Relaxed structures: Aem2 Bi2TeO5(100) on Fd-3m Si(100)

1 cell of Bi2TeO5(100) on 3 of Si(100), with [001] along [001]; the film is strained by −0.9% and −1.1% in the plane and +1.2% along its normal. The learned potential PET-MAD placed the film on the substrate, for up to three pairs of terminations. DFT then relaxed up to 6 Å on each side of the interface, with the rest of the substrate held and the rest of the film rigid, and the same atoms of each slab alone.

The interface (16 Bi, 6 H, 40 O, 51 Si and 8 Te atoms), relaxed in r2SCAN+rVV10:
121
Lattice="3.8403 3.8403 0 -7.6806 3.8403 0 0 0 60.48" pbc="T T F"
H -1.918 1.659 6.871
H -5.758 5.5 6.871
H -1.918 5.5 6.871
H -5.766 3.69 8.021
H -1.926 3.69 8.021
H 1.915 3.691 8.021
Si -1.921 2.223 8.244
Si 1.92 2.223 8.244
Si -1.921 6.063 8.244
Si -0.001 1.895 9.536
Si -3.842 5.736 9.536
Si -0.001 5.736 9.536
Si -3.84 3.818 10.892
Si 0 3.818 10.892
Si -3.84 7.658 10.892
Si -5.761 3.842 12.248
Si -1.921 3.842 12.248
Si 1.92 3.842 12.248
Si -1.92 1.92 13.603
Si 1.92 1.92 13.603
Si -1.92 5.76 13.603
Si -3.84 1.92 14.96
Si 0 1.92 14.96
Si -3.84 5.76 14.96
Si 0 0 16.318
Si -3.84 3.84 16.318
Si 0 3.84 16.318
Si -5.76 3.84 17.676
Si -1.92 3.84 17.676
Si 1.92 3.84 17.676
Si -1.92 1.92 19.034
Si 1.92 1.92 19.034
Si -1.92 5.76 19.034
Si -3.84 1.92 20.391
Si 0 1.92 20.391
Si -3.84 5.76 20.391
Si 0 0 21.749
Si -3.84 3.84 21.749
Si 0 3.84 21.749
Si -5.76 3.84 23.107
Si -1.92 3.84 23.107
Si 1.92 3.84 23.107
Si -1.92 1.92 24.465
Si 1.92 1.92 24.465
Si -1.92 5.76 24.465
Si -0.003 1.934 25.845
Si -3.856 1.956 25.821
Si -3.83 5.718 25.811
Si -3.861 7.627 27.126
Si -0.021 3.908 27.182
Si -3.845 3.837 27.251
Si 1.925 3.854 28.497
Si -1.909 3.758 28.645
Si -5.835 3.924 28.551
Si -1.182 1.817 29.847
Si 1.242 2.01 29.8
Si -1.82 5.805 29.79
O 1.734 2.205 31.309
O -1.435 5.849 31.304
Te 2.802 4.308 32.148
Bi -0.454 3.856 32.61
Te -4.245 4.54 32.819
O -2.55 3.849 33.39
O -0.403 1.842 33.451
O -4.186 6.166 33.754
O -5.17 3.733 34.219
O -0.099 4.635 34.488
Bi -2.351 1.951 35.493
Bi 1.551 1.911 35.649
Bi -2.138 5.811 35.561
O 1.81 3.964 36.544
O -4.08 2.204 36.742
O -6.284 3.749 36.875
O -4.358 5.673 36.895
O -0.187 2.049 37.098
O -2.177 4.16 37.129
Bi -4.135 3.925 38.163
Bi 3.454 3.92 38.156
Bi -0.43 3.815 38.311
O -1.854 2.506 39.323
O -6.336 4.886 39.625
O -3.307 5.756 39.629
O 1.79 3.691 40.396
O -0.63 5.487 40.39
Te 1.687 1.994 41.182
Te -2.263 5.934 41.173
Bi -2.292 1.978 41.277
O -0.033 2.078 41.924
O -2.7 4.277 41.942
O -4.622 2.357 43.487
O 1.888 4 43.514
Bi -0.368 3.893 44.147
Te 3.611 3.915 44.247
Te -4.179 4.013 44.256
O -0.127 1.771 45.036
O -2.543 3.563 45.034
O -5.209 3.836 45.807
O -4.408 6.807 45.806
O 0.069 4.431 46.099
Bi -2.349 1.897 47.117
Bi 1.536 2.002 47.28
Bi -2.211 5.847 47.269
O -4.094 2.244 48.303
O 1.735 3.972 48.329
O -6.284 3.749 48.539
O -4.358 5.673 48.559
O -0.187 2.049 48.763
O -2.177 4.16 48.794
Bi -4.142 3.919 49.831
Bi 3.457 3.922 49.81
Bi -0.409 3.828 49.965
O -1.801 2.508 51.024
O -6.218 4.779 51.27
O -3.364 5.741 51.311
O 1.533 3.648 52.006
O -0.633 5.735 51.991
Te 1.652 1.962 52.823
Te -2.297 5.903 52.84
Bi -2.238 2.024 52.967
O -0.068 1.776 53.545
O -2.524 4.193 53.569

The strained slab of Aem2 Bi2TeO5(100) alone (16 Bi, 40 O and 8 Te atoms), relaxed in r2SCAN+rVV10:
64
Lattice="3.8403 3.8403 0 -7.6806 3.8403 0 0 0 34.56" pbc="T T F"
O -0.955 6.223 6.52
O 1.846 4.742 6.563
Bi -0.309 4.071 6.909
Te -0.338 0.239 7.095
Te -4.225 4.034 7.164
O 0.578 1.863 7.261
O -2.491 3.688 7.759
O 3.158 3.764 8.907
O -4.983 3.944 8.863
O -0.045 4.43 8.928
Bi -2.357 1.798 9.903
Bi 1.51 1.994 10.127
Bi -2.18 5.838 10.105
O -4.11 2.216 11.135
O 1.63 3.977 11.225
O -6.302 3.761 11.344
O -4.377 5.684 11.364
O -0.205 2.06 11.568
O -2.195 4.171 11.599
Bi -4.154 3.937 12.632
Bi 3.435 3.931 12.625
Bi -0.448 3.826 12.781
O -1.872 2.518 13.793
O -6.355 4.898 14.094
O -3.325 5.768 14.099
O 1.772 3.703 14.866
O -0.649 5.499 14.859
Te -2.282 5.946 15.643
Bi -2.31 1.989 15.746
Te 1.669 2.006 15.652
O -0.052 2.09 16.393
O -2.718 4.288 16.412
O -4.64 2.369 17.956
O 1.869 4.011 17.983
Bi -0.387 3.904 18.616
Te 3.593 3.926 18.716
Te -4.198 4.025 18.725
O -0.145 1.782 19.505
O -2.562 3.575 19.503
O -5.227 3.848 20.277
O -4.427 6.819 20.275
O 0.05 4.443 20.568
Bi -2.368 1.909 21.587
Bi 1.518 2.014 21.75
Bi -2.229 5.859 21.738
O -4.112 2.256 22.773
O 1.717 3.984 22.798
O -6.302 3.761 23.009
O -4.377 5.684 23.028
O -0.205 2.06 23.233
O -2.195 4.171 23.263
Bi -4.161 3.93 24.301
Bi 3.439 3.934 24.279
Bi -0.428 3.84 24.434
O -1.819 2.52 25.494
O -6.236 4.791 25.739
O -3.383 5.753 25.781
O 1.514 3.659 26.475
O -0.652 5.747 26.461
Te 1.634 1.974 27.292
Te -2.316 5.914 27.309
Bi -2.256 2.036 27.436
O -0.086 1.788 28.015
O -2.543 4.204 28.039
